Relaxed structures: Fm-3m KI(110) on I-42d CuInSe2(110)

4 cells of KI(110) on 3 of CuInSe2(110), with [001] along [1-11]; the film is strained by +1.4% and +1.1% in the plane and −0.8% along its normal. The learned potential PET-MAD placed the film on the substrate, for up to three pairs of terminations. DFT then relaxed up to 6 Å on each side of the interface, with the rest of the substrate held and the rest of the film rigid, and the same atoms of each slab alone.

The strained slab of Fm-3m KI(110) alone (32 I and 32 K atoms), relaxed in r2SCAN+rVV10:
64
Lattice="7.1032 0 0 -0.067 20.0671 0 0 0 30.24" pbc="T T F"
I 0.443 4.977 6.538
I 0.429 9.987 6.54
I 0.409 15.005 6.538
I 0.396 20.024 6.543
K 3.965 15.002 6.645
K 4.001 4.967 6.651
K 3.977 9.985 6.654
K 3.945 20.023 6.652
K 0.456 2.466 8.923
K 0.436 7.479 8.93
K 0.416 12.489 8.924
K 0.405 17.511 8.927
I 4.006 2.463 8.985
I 3.986 7.478 8.983
I 3.968 12.498 8.979
I 3.955 17.512 8.979
I 0.443 4.97 11.436
K 3.995 4.97 11.436
I 0.426 9.986 11.436
K 3.978 9.986 11.436
I 0.41 15.003 11.436
K 3.961 15.003 11.436
I 0.393 20.02 11.436
K 3.945 20.02 11.436
K 0.452 2.461 13.895
I 4.003 2.461 13.895
K 0.435 7.478 13.895
I 3.986 7.478 13.895
K 0.418 12.495 13.895
I 3.97 12.495 13.895
K 0.401 17.512 13.895
I 3.953 17.512 13.895
I 0.443 4.97 16.354
K 3.995 4.97 16.354
I 0.426 9.986 16.354
K 3.978 9.986 16.354
I 0.41 15.003 16.354
K 3.961 15.003 16.354
I 0.393 20.02 16.354
K 3.945 20.02 16.354
K 0.452 2.461 18.814
I 4.003 2.461 18.814
K 0.435 7.478 18.814
I 3.986 7.478 18.814
K 0.418 12.495 18.814
I 3.97 12.495 18.814
K 0.401 17.512 18.814
I 3.953 17.512 18.814
I 0.445 4.97 21.269
K 4 4.972 21.314
I 0.428 9.987 21.269
K 3.983 9.989 21.314
I 0.412 15.004 21.269
K 3.966 15.006 21.314
I 0.395 20.021 21.269
K 3.95 20.023 21.314
K 0.452 2.459 23.591
K 0.435 7.476 23.591
K 0.419 12.493 23.591
K 0.402 17.509 23.591
I 4.001 2.468 23.703
I 3.984 7.485 23.703
I 3.967 12.501 23.703
I 3.951 17.518 23.703
